Relaxed structures from a DFT study of the reaction Si-N + NH3 → Si-NH2 + H-N of one molecule with one Si-N bond in amorphous Hf2Si2O5N2

They can include metastable forms, forms that only their symmetry keeps from distorting, and reference structures, such as a clean host or a free molecule. Many lattices were held, and may come from another functional. Learned potentials proposed many of the starting structures, and made any amorphous part.

A cell of the film after the reaction (3 H, 20 Hf, 21 N, 50 O and 20 Si atoms), relaxed in r2SCAN+rVV10:
114
Lattice="11.4538 0.45 -0.1206 0.4542 11.0337 -0.2322 -0.1188 -0.2239 11.1051" pbc="T T T"
Hf 5.841 11.197 -0.26
O 4.421 9.741 -0.242
Si 10.417 0.905 -0.03
N 7.641 10.244 0.039
N 4.426 6.875 0.31
Si 7.548 4.762 0.435
O 9.254 7.232 0.403
Hf 2.993 8.247 0.749
O 9.627 2.06 0.816
Hf 10.866 4.141 0.801
O 11.682 8.936 0.82
Hf 2.269 0.949 0.891
Si 5.993 6.712 0.862
O 0.278 0.181 1.053
O 2.924 4.227 1.238
O 4.258 1.242 1.319
O 11.419 5.899 1.348
O 8.843 4.429 1.353
N 6.304 5.156 1.533
Si 7.432 9.426 1.501
O 6.684 7.976 1.594
N 2.768 10.217 1.817
Hf 10.544 7.633 1.871
O 6.26 10.462 2.014
O 6.706 2.571 2.131
O 8.862 9.259 2.257
Hf 0.763 9.875 2.497
O 1.834 2.216 2.585
Hf 8.668 2.311 2.62
O 1.819 7.433 2.559
Si 2.845 3.568 2.696
O 10.623 3.56 2.908
O 4.252 8.459 2.979
Hf 5.532 1.16 3.153
O 4.328 3.08 3.219
Hf 6.068 4.255 3.32
Si 3.592 9.973 3.273
O 11.008 9.084 3.405
N 10.499 0.83 3.503
O 7.688 0.788 3.615
O 5.046 5.898 3.829
O 10.779 6.525 3.819
N 2.161 4.505 3.957
Hf 9.441 10.312 3.998
Hf 0.288 1.879 4.116
N 8.085 3.812 4.067
Hf 1.414 6.491 4.179
Si 4.532 7.375 4.245
N 4.081 0.136 4.279
Hf 9.838 4.848 4.399
N 2.188 9.987 4.378
O 8.178 9.011 4.77
O 5.715 8.075 5.041
O 5.993 2.623 5.105
N 3.096 7.386 5.137
O 1.999 2.263 5.503
N 10.685 3.296 5.542
Si 2.452 3.903 5.521
Si 2.343 8.807 5.696
Si 6.991 8.672 5.766
Hf 2.952 0.411 5.924
O 0.857 8.029 5.899
O 10.346 10.21 5.932
Hf 7.959 3.027 6.139
O 8.761 5.31 6.069
O 3.938 3.9 6.178
O 1.643 5.05 6.368
O 8.087 1.095 6.496
Si 5.084 2.813 6.47
O 6.505 10.002 6.512
O 10.032 7.572 6.7
Si 10.989 8.87 6.674
O 7.473 7.49 6.802
O 4.438 1.372 6.911
N 2.946 9.809 6.934
Si 8.797 6.574 7.102
Si 10.852 3.489 7.238
N 6.302 3.063 7.628
O 11.167 5.008 7.686
N 9.288 3.103 7.846
Hf 6.306 0.472 7.939
Hf 9.596 0.478 7.883
O 0.634 2.164 8.033
Si 1.158 5.285 7.957
O 11.273 9.659 8.078
O 0.831 6.806 8.336
H 7.233 8.173 8.349
N 8.488 10.796 8.586
N 8.681 5.897 8.661
O 5.375 10.466 8.835
O 2.191 4.605 8.964
Hf 3.381 9.969 8.988
Si 8.887 4.201 9.121
Si 6.034 3.156 9.376
N 7.347 8.323 9.357
N 10.75 1.149 9.527
O 9.632 8.262 9.53
Si 0.761 1.543 9.58
O 5.814 1.579 9.8
H 6.416 8.414 9.753
N 2.224 0.695 9.853
O 4.813 4.091 9.857
H 6.475 5.794 9.852
Hf 0.323 7.921 9.934
Si 8.645 9.677 9.879
Si 8.443 7.025 9.999
N 7.531 3.631 10.064
O 10.134 4.303 10.128
O 1.984 8.994 10.102
Hf 3.169 5.037 10.688
N 7.023 6.1 10.662
O 10.01 10.302 10.697
O 1.769 6.587 10.844
O 0.828 2.394 11.039

A cell of the film with the gas or its products, at a minimum along the reaction's path (3 H, 20 Hf, 21 N, 50 O and 20 Si atoms), relaxed in r2SCAN+rVV10:
114
Lattice="11.173 -0.1768 -0.0694 -0.1798 10.9036 -0.0753 -0.0705 -0.0753 11.4822" pbc="T T T"
Si 7.163 10.198 -0.084
O 7.718 0.869 0.179
O 3.359 8.68 0.27
O 4.821 5.023 0.489
O 9.601 6.128 0.515
N 5.769 7.511 0.575
Hf 9.82 8.273 0.702
O 0.649 4.669 0.924
O 4.205 0.237 0.995
N 6.524 3.261 1.095
Hf 3.771 6.725 1.066
O 10.339 10.162 1.056
Si 7.423 1.905 1.434
O 1.331 1.439 1.611
O 6.902 9.842 1.551
Si 6.705 8.194 1.77
Si 0.399 0.2 2.127
O 8.902 2.17 2.106
O 0.063 7.616 2.06
O 8.271 7.739 2.062
Hf 1.802 3.461 2.232
O 3.099 4.976 2.158
O 3.57 2.412 2.422
Hf 10.506 5.484 2.353
Hf 4.903 4 2.47
Hf 3.223 0.447 2.718
O 6.57 1.284 2.7
N 3.194 7.578 2.887
N 1.294 10.115 2.893
O 5.94 5.626 2.97
O 8.761 5.237 3.123
N 11.002 3.572 3.158
O 10.777 0.753 3.346
Si 9.995 2.237 3.268
N 6.178 8.257 3.415
Hf 1.335 8.081 3.619
Si 4.468 8.255 3.733
N 4.338 10.014 3.657
Hf 6.398 10.567 3.686
H 7.668 3.964 3.925
Hf 7.424 6.507 3.87
O 2.105 3.656 4.283
H 6.939 2.572 4.388
O 4.821 3.779 4.458
N 0.123 6.403 4.57
O 8.314 -0.137 4.651
N 7.25 3.485 4.741
O 10.76 8.786 4.67
N 2.724 0.89 4.83
O 9.507 2.245 4.833
Hf 0.627 10.789 4.993
Si 2.36 2.435 5.346
Hf 0.144 4.266 5.345
O 8.771 7.095 5.34
O 4.273 7.901 5.328
H 8.043 3.308 5.359
O 1.97 9.276 5.393
Si 10.36 7.414 5.464
O 5.755 0.756 5.552
Si 5.771 4.342 5.638
Si 9.064 0.844 5.694
Hf 3.791 10.164 5.655
N 6.723 5.82 5.816
O 0.815 2.365 5.898
N 10.411 0.127 6.369
O 4.359 5.404 6.443
O 3.239 2.965 6.591
O 1.707 5.101 6.59
O 8.008 1.507 6.727
O 5.428 9.326 6.803
Si 6.368 1.565 6.875
N 10.13 4.679 6.937
N 5.871 3.241 7.011
Si 3.163 4.503 7.037
Hf 5.437 7.224 6.962
Hf 8.381 5.99 7.221
N 10.319 7.423 7.247
O 3.584 0.06 7.571
Hf 0.59 6.157 7.933
Si 10.754 0.351 8.002
O 7.542 7.828 7.977
O 6.097 0.83 8.286
O 1.148 0.134 8.369
O 7.93 4.052 8.353
O 6.157 5.737 8.445
Si 6.279 4.072 8.461
O 1.889 7.545 8.491
O 10.594 1.827 8.594
O 3.22 4.542 8.645
Hf 4.973 10.051 8.601
Hf 9.928 3.588 8.805
O 9.624 10.269 8.775
Si 2.643 0.448 8.859
O 4.926 7.9 8.87
Hf 9.351 8.378 8.915
O 3.066 1.932 9.301
O 8.919 6.258 9.465
N 0.363 4.957 9.563
Si 3.582 3.399 9.757
N 5.359 3.528 9.851
N 3.038 10.168 9.855
Hf 6.431 7.408 10.149
Hf 1.793 8.22 10.288
O 10.905 8.16 10.414
N 5.628 9.843 10.586
O 9.175 3.765 10.678
Si 8.766 5.295 10.801
N 8.076 8.777 10.798
O 7.11 5.371 10.946
O 2.528 3.744 10.975
Si 1.351 4.971 10.962
N 2.145 6.444 11.197
Si 5.994 4.165 11.327
Si 4.029 9.978 11.259

A cell of the film after the reaction (3 H, 20 Hf, 21 N, 50 O and 20 Si atoms), relaxed in r2SCAN+rVV10:
114
Lattice="11.173 -0.1768 -0.0694 -0.1798 10.9036 -0.0753 -0.0705 -0.0753 11.4822" pbc="T T T"
Si 7.147 10.17 -0.073
O 7.709 0.838 0.17
O 3.35 8.658 0.293
O 4.827 4.988 0.435
O 9.695 6.158 0.412
N 5.765 7.501 0.585
Hf 9.801 8.273 0.712
O 0.664 4.593 0.868
O 4.212 0.223 1.01
N 6.551 3.25 1.087
Hf 3.799 6.685 1.087
O 10.314 10.169 1.061
Si 7.454 1.889 1.421
O 1.332 1.423 1.587
O 6.886 9.801 1.561
Si 6.704 8.143 1.814
O 8.955 2.16 2.031
O 0.089 7.624 2.028
O 8.271 7.694 2.014
Si 0.389 0.2 2.116
O 3.096 4.923 2.12
Hf 1.809 3.414 2.23
Hf 10.596 5.47 2.245
O 3.577 2.374 2.432
Hf 4.912 3.956 2.441
Hf 3.222 0.411 2.73
O 6.623 1.267 2.693
O 8.829 5.233 2.828
O 5.769 5.711 2.863
N 3.213 7.541 2.898
N 1.288 10.107 2.871
Si 9.985 2.253 3.248
N 11.03 3.561 3.162
O 10.784 0.767 3.347
N 6.21 8.197 3.461
Hf 1.36 8.065 3.594
Si 4.499 8.206 3.746
N 4.335 9.973 3.657
Hf 6.398 10.53 3.655
Hf 7.427 6.215 3.809
H 7.258 3.226 3.955
O 2.14 3.63 4.287
O 4.859 3.743 4.428
N 7.294 4.021 4.593
N 0.195 6.41 4.553
O 10.718 8.782 4.6
O 8.111 10.71 4.587
N 2.685 0.861 4.845
O 9.391 2.25 4.774
Hf 0.599 10.743 4.959
H 8.186 3.926 5.08
O 8.812 6.967 5.207
Hf 0.196 4.301 5.313
Si 2.365 2.417 5.368
Si 10.368 7.401 5.391
O 4.242 7.895 5.351
O 1.935 9.233 5.374
O 5.693 0.714 5.524
Si 5.792 4.451 5.539
Si 9.039 0.847 5.641
Hf 3.761 10.116 5.652
N 6.685 5.941 5.909
O 0.843 2.455 5.979
N 10.418 0.182 6.321
O 4.388 5.347 6.392
O 3.337 2.939 6.567
O 1.748 5.117 6.596
O 7.974 1.443 6.719
Si 6.344 1.442 6.825
H 7.122 3.354 6.82
O 5.409 9.343 6.819
N 6.096 3.27 6.939
N 10.143 4.694 6.894
Si 3.183 4.479 7.016
Hf 5.412 7.245 6.98
Hf 8.444 6.07 7.147
N 10.292 7.452 7.179
O 3.503 -0.012 7.572
Hf 0.588 6.191 7.894
Si 10.712 0.373 7.97
O 7.516 7.804 8.012
O 5.997 0.855 8.267
O 7.909 4.157 8.336
O 1.086 0.153 8.421
Si 6.27 4.161 8.534
O 5.97 5.766 8.546
O 1.872 7.563 8.497
O 10.517 1.841 8.569
O 3.297 4.5 8.618
Hf 4.912 10.04 8.62
O 9.549 10.278 8.689
Hf 9.948 3.633 8.767
Si 2.597 0.422 8.873
O 4.863 7.938 8.887
Hf 9.336 8.395 8.933
O 3.091 1.901 9.269
O 9.009 6.236 9.389
N 0.418 4.944 9.505
Si 3.611 3.359 9.743
N 5.395 3.466 9.848
N 3.004 10.162 9.887
Hf 6.369 7.431 10.16
Hf 1.783 8.197 10.315
O 10.898 8.202 10.398
O 9.187 3.778 10.632
N 5.609 9.825 10.592
Si 8.802 5.317 10.747
N 8.065 8.768 10.782
O 2.551 3.709 10.94
Si 1.384 4.939 10.925
O 7.143 5.376 10.916
N 2.16 6.414 11.202
Si 6.032 4.155 11.319
Si 4.011 9.957 11.28

A cell of the film with the gas or its products, at a minimum along the reaction's path (3 H, 20 Hf, 21 N, 50 O and 20 Si atoms), relaxed in r2SCAN+rVV10:
114
Lattice="11.4538 0.45 -0.1206 0.4542 11.0337 -0.2322 -0.1188 -0.2239 11.1051" pbc="T T T"
Hf 5.833 11.215 -0.279
O 10.417 7.312 -0.221
O 4.411 9.788 -0.201
O 1.988 6.717 -0.142
N 7.485 9.974 -0.126
Si 10.431 0.71 -0.001
N 7.768 6.52 -0.004
N 4.617 6.904 0.193
Si 7.7 4.83 0.478
Hf 3.134 8.304 0.662
Hf 2.321 0.859 0.845
O 9.53 1.792 0.83
Hf 10.9 3.829 0.821
Si 6.199 6.757 0.821
O 0.726 8.52 1.01
O 0.281 0.131 1.1
O 4.242 1.281 1.295
O 3.006 4.214 1.345
O 8.889 4.234 1.419
O 11.626 5.473 1.407
N 6.342 5.153 1.473
Si 7.362 9.411 1.47
Hf 11.296 7.358 1.84
O 6.571 8.029 1.771
N 2.819 10.168 1.836
O 6.267 10.567 1.878
O 6.704 2.518 2.143
O 8.783 9.441 2.187
O 1.813 2.149 2.592
Hf 0.799 9.903 2.582
Hf 8.658 2.244 2.664
Si 2.844 3.479 2.753
O 1.698 6.965 2.764
O 10.591 3.438 2.96
O 4.172 8.345 3.01
Hf 5.531 1.155 3.194
Hf 6.082 4.236 3.248
O 4.34 3.009 3.278
O 10.997 9.014 3.268
Si 3.61 9.898 3.289
N 10.495 0.784 3.587
O 7.66 0.763 3.707
O 10.894 6.409 3.833
O 5.04 5.829 3.878
Hf 9.418 10.207 3.945
N 8.063 3.78 4.078
N 2.165 4.329 4.084
N 4.585 11.056 4.067
Hf 0.296 1.827 4.18
Si 4.541 7.309 4.29
Hf 9.815 4.797 4.41
N 2.188 9.913 4.372
Hf 1.444 6.249 4.538
O 8.228 8.885 4.807
O 6.004 2.598 5.148
O 5.727 8.047 5.06
N 3.125 7.336 5.236
O 2.002 2.133 5.605
N 10.682 3.277 5.576
Si 2.472 3.745 5.632
Si 2.318 8.765 5.702
Si 7.021 8.605 5.812
Hf 3.02 0.336 5.953
O 0.848 7.967 5.98
O 10.353 10.146 5.979
O 8.733 5.25 6.099
Hf 7.958 2.995 6.152
O 3.941 3.83 6.29
O 8.069 1.056 6.539
Si 5.123 2.776 6.523
O 1.667 4.931 6.471
O 6.572 9.97 6.525
O 10.028 7.459 6.683
Si 10.937 8.789 6.72
O 4.483 1.323 6.941
O 7.43 7.437 6.896
N 2.905 9.793 6.907
Si 8.756 6.524 7.144
Si 10.867 3.369 7.277
N 6.342 3.038 7.667
H 4.078 7.078 7.704
O 11.243 4.834 7.817
Hf 6.336 0.467 7.943
Hf 9.595 0.453 7.885
N 9.307 2.983 7.888
O 0.602 1.945 8.014
H 5.49 7.828 8.041
Si 1.2 5.149 8.096
O 11.13 9.451 8.195
O 0.844 6.67 8.425
N 4.543 7.668 8.399
N 8.819 5.79 8.672
N 8.506 10.876 8.686
O 5.429 10.459 8.826
Hf 3.517 9.762 8.902
Si 8.923 4.106 9.148
O 2.273 4.511 9.072
H 4.662 7.133 9.273
O 8.758 8.257 9.281
Si 6.078 3.162 9.422
N 10.764 0.973 9.568
Si 0.801 1.338 9.566
N 2.249 0.508 9.833
O 5.888 1.571 9.829
O 4.814 4.02 9.879
Si 8.641 9.744 9.922
Hf 0.384 7.803 10.013
O 2.106 8.799 10
N 7.535 3.713 10.095
Si 8.863 6.823 10.055
O 10.129 4.176 10.209
O 10.094 10.012 10.714
Hf 3.286 4.996 10.789
O 0.877 2.237 10.998

A cell of the film with the gas or its products, at a minimum along the reaction's path (3 H, 20 Hf, 21 N, 50 O and 20 Si atoms), relaxed in r2SCAN+rVV10:
114
Lattice="11.4538 0.45 -0.1206 0.4542 11.0337 -0.2322 -0.1188 -0.2239 11.1051" pbc="T T T"
O 10.401 7.418 -0.245
O 4.312 10.065 -0.189
O 1.929 6.84 -0.122
N 7.472 10.17 -0.143
Si 10.421 0.775 -0.012
N 7.766 6.643 0.013
N 4.585 7.004 0.132
Si 7.655 4.974 0.515
Hf 3.12 8.409 0.614
Hf 2.328 0.882 0.83
O 9.502 1.843 0.815
Hf 10.863 3.877 0.825
Si 6.154 6.899 0.796
O 0.701 8.623 1.014
O 0.27 0.203 1.089
O 4.192 1.423 1.296
O 8.809 4.239 1.355
O 2.838 4.387 1.435
O 11.492 5.561 1.385
Si 7.33 9.567 1.437
N 6.314 5.314 1.498
O 6.51 8.194 1.704
Hf 11.266 7.459 1.846
O 6.226 10.705 1.844
N 2.787 10.218 1.854
O 6.647 2.598 2.099
O 8.743 9.547 2.173
O 1.768 2.185 2.573
Hf 8.596 2.316 2.632
Hf 0.772 9.982 2.602
Si 2.761 3.539 2.772
O 1.641 6.997 2.78
O 10.516 3.526 2.94
O 4.15 8.375 3.014
Hf 5.462 1.252 3.197
Hf 6.034 4.307 3.222
O 4.274 3.109 3.263
O 10.95 9.095 3.26
Si 3.584 9.921 3.294
N 10.486 0.866 3.596
O 7.632 0.845 3.669
O 10.839 6.487 3.838
O 5.041 5.884 3.917
Hf 9.368 10.293 3.953
N 7.998 3.855 4.055
N 2.04 4.325 4.116
Hf 0.252 1.935 4.159
N 4.083 0.076 4.281
Si 4.519 7.357 4.311
Hf 9.744 4.89 4.406
N 2.173 9.908 4.392
Hf 1.395 6.275 4.549
O 8.173 8.971 4.796
O 5.958 2.521 5.038
O 5.672 8.142 5.081
N 3.094 7.332 5.227
O 1.927 2.143 5.619
N 10.631 3.384 5.555
Si 2.414 3.754 5.652
Si 2.319 8.756 5.722
Si 6.973 8.705 5.827
Hf 2.944 0.335 5.926
O 10.366 10.178 5.947
O 0.839 7.978 5.99
Hf 7.929 2.999 6.104
O 8.67 5.332 6.093
O 3.929 3.805 6.186
O 8.178 1.086 6.435
Si 5.077 2.714 6.406
O 1.668 4.948 6.522
O 6.561 10.092 6.507
O 10.006 7.516 6.666
Si 10.928 8.831 6.706
O 4.393 1.317 6.908
O 7.402 7.534 6.894
N 2.936 9.766 6.929
Si 8.713 6.617 7.124
Si 10.814 3.462 7.246
N 6.313 2.907 7.544
H 5.705 5.356 7.529
Hf 9.617 0.487 7.848
O 11.2 4.908 7.829
Hf 6.329 0.587 7.947
N 9.249 3.077 7.857
O 0.537 2.032 7.988
Si 1.174 5.201 8.127
O 11.116 9.517 8.174
O 0.814 6.726 8.441
N 5.528 5.094 8.492
N 8.513 10.971 8.646
N 8.827 5.904 8.666
O 5.421 10.562 8.841
Hf 3.467 10.002 8.926
H 5.059 5.86 8.968
Si 8.929 4.221 9.085
O 2.208 4.55 9.137
Si 5.785 3.435 9.253
O 8.691 8.364 9.28
H 6.992 4.943 9.525
N 10.747 1.048 9.557
Si 0.742 1.467 9.552
O 5.903 1.737 9.741
N 2.217 0.672 9.769
O 2.123 8.881 9.946
Si 8.618 9.86 9.898
N 7.373 4.04 9.969
Si 8.849 6.943 10.048
Hf 0.374 7.884 10.016
O 10.056 4.181 10.206
O 4.616 3.749 10.353
O 10.086 10.081 10.683
Hf 3.207 5.049 10.851
Hf 5.277 0.197 11.029
O 0.85 2.327 10.995

A cell of the film after the reaction (3 H, 20 Hf, 21 N, 50 O and 20 Si atoms), relaxed in r2SCAN+rVV10:
114
Lattice="11.4538 0.45 -0.1206 0.4542 11.0337 -0.2322 -0.1188 -0.2239 11.1051" pbc="T T T"
O 4.287 10.034 -0.205
N 7.419 10.078 -0.167
Si 10.356 0.786 -0.008
N 7.71 6.594 -0.043
N 4.611 7.081 0.197
Si 7.651 4.969 0.534
Hf 3.096 8.38 0.624
Hf 2.295 0.917 0.82
O 9.433 1.882 0.796
Hf 10.867 3.912 0.823
Si 6.161 6.904 0.83
O 0.665 8.602 0.979
O 0.214 0.234 1.086
O 4.182 1.371 1.323
O 2.976 4.445 1.311
O 8.824 4.323 1.425
O 11.543 5.574 1.381
Si 7.339 9.546 1.442
N 6.266 5.279 1.461
Hf 11.224 7.463 1.828
O 6.612 8.136 1.787
N 2.744 10.247 1.836
O 6.233 10.68 1.852
O 6.652 2.597 2.104
O 8.771 9.591 2.141
O 1.748 2.28 2.488
Hf 0.74 9.982 2.568
Hf 8.593 2.309 2.669
Si 2.791 3.62 2.654
O 1.618 7.049 2.736
O 10.514 3.53 2.932
O 4.127 8.406 2.984
Hf 5.442 1.248 3.179
O 4.272 3.122 3.23
Hf 6.014 4.309 3.223
O 10.937 9.095 3.26
Si 3.549 9.95 3.274
N 10.461 0.878 3.585
O 7.608 0.848 3.699
O 10.812 6.487 3.809
O 5.043 5.914 3.891
Hf 9.356 10.291 3.948
N 2.09 4.392 4.031
Hf 0.256 1.94 4.133
N 7.981 3.842 4.075
N 4.061 0.09 4.271
Si 4.496 7.382 4.28
Hf 9.732 4.884 4.391
N 2.14 9.938 4.374
Hf 1.377 6.306 4.502
O 8.142 8.966 4.766
O 5.915 2.598 5.091
O 5.633 8.177 5.062
N 3.067 7.358 5.194
N 10.648 3.401 5.541
O 1.94 2.18 5.551
Si 2.406 3.795 5.568
Si 2.285 8.78 5.701
Si 6.944 8.711 5.805
Hf 2.931 0.357 5.919
O 0.804 7.997 5.965
O 10.314 10.169 5.951
Hf 7.858 3.059 6.139
O 8.651 5.324 6.082
O 3.877 3.87 6.232
O 1.583 4.962 6.417
O 8.094 1.138 6.489
Si 5.026 2.773 6.46
O 6.546 10.09 6.506
O 9.972 7.507 6.679
Si 10.902 8.824 6.711
O 4.369 1.348 6.911
O 7.36 7.523 6.865
N 2.91 9.783 6.909
Si 8.669 6.61 7.107
Si 10.8 3.452 7.24
N 6.222 3.01 7.631
Hf 9.582 0.48 7.843
Hf 6.313 0.587 7.943
O 0.488 1.956 7.946
N 9.227 3.102 7.858
O 11.243 4.858 7.887
Si 1.198 5.206 8.053
H 4.832 5.233 8.171
O 11.108 9.508 8.175
O 0.791 6.718 8.364
N 8.492 10.908 8.614
N 8.711 5.87 8.65
O 5.367 10.591 8.822
Hf 3.424 9.993 8.922
O 2.355 4.636 8.968
Si 8.878 4.22 9.096
N 5.286 5.141 9.084
H 6.014 5.858 9.093
O 8.685 8.33 9.261
Si 5.76 3.347 9.4
Si 0.686 1.443 9.535
N 10.673 1.056 9.559
N 2.151 0.646 9.774
O 6.091 1.622 9.801
O 2.092 8.874 9.938
Si 8.587 9.824 9.888
Si 8.819 6.912 10.033
Hf 0.407 7.807 9.991
N 7.441 3.72 10.139
O 9.996 4.247 10.232
O 4.389 3.263 10.288
H 7.72 2.775 10.455
Hf 3.455 5.065 10.65
O 10.014 10.1 10.71
O 10.25 7.158 10.845
O 0.798 2.351 10.941
O 1.871 6.574 10.895
Hf 5.253 0.144 11.032
